Relaxed structures from a DFT study of gaseous GaH3(PH3); name: trihydrido(phosphine)gallium

They can include metastable forms and fragments. An ion may have rearranged or come apart. Learned potentials proposed many of the starting structures.

The neutral form of GaH3(PH3) (1 Ga, 6 H and 1 P atoms, singlet), relaxed in ωB97X-D3(BJ):
8
pbc="F F F"
Ga -0.866 -1.104 -0.313
H 0.256 -2.111 -0.765
H -1.715 -0.378 -1.422
H -1.492 -1.273 1.121
P 0.649 0.827 0.234
H 1.634 0.655 1.223
H 1.457 1.362 -0.784
H 0.078 2.022 0.706

The cation of GaH3(PH3) (1 Ga, 6 H and 1 P atoms, charge +1, doublet), relaxed in ωB97X-D3(BJ):
8
pbc="F F F"
Ga 1.045 -0.859 -0.731
H 1.189 -2.128 0.177
H 1.832 0.273 1.194
H 2.009 0.75 0.634
P -1.124 0.28 -0.345
H -1.077 1.666 -0.549
H -2.093 -0.136 -1.269
H -1.781 0.154 0.889

The anion of GaH3(PH3) (1 Ga, 6 H and 1 P atoms, charge -1, doublet), relaxed in ωB97X-D3(BJ):
8
pbc="F F F"
Ga -0.724 -1.083 -0.363
H 0.352 -2.121 -0.963
H -2.051 -0.978 -1.272
H -1.063 -1.374 1.184
P 1.092 2.034 0.053
H 0.019 0.445 -0.413
H 2.032 1.08 0.518
H 0.343 1.996 1.255
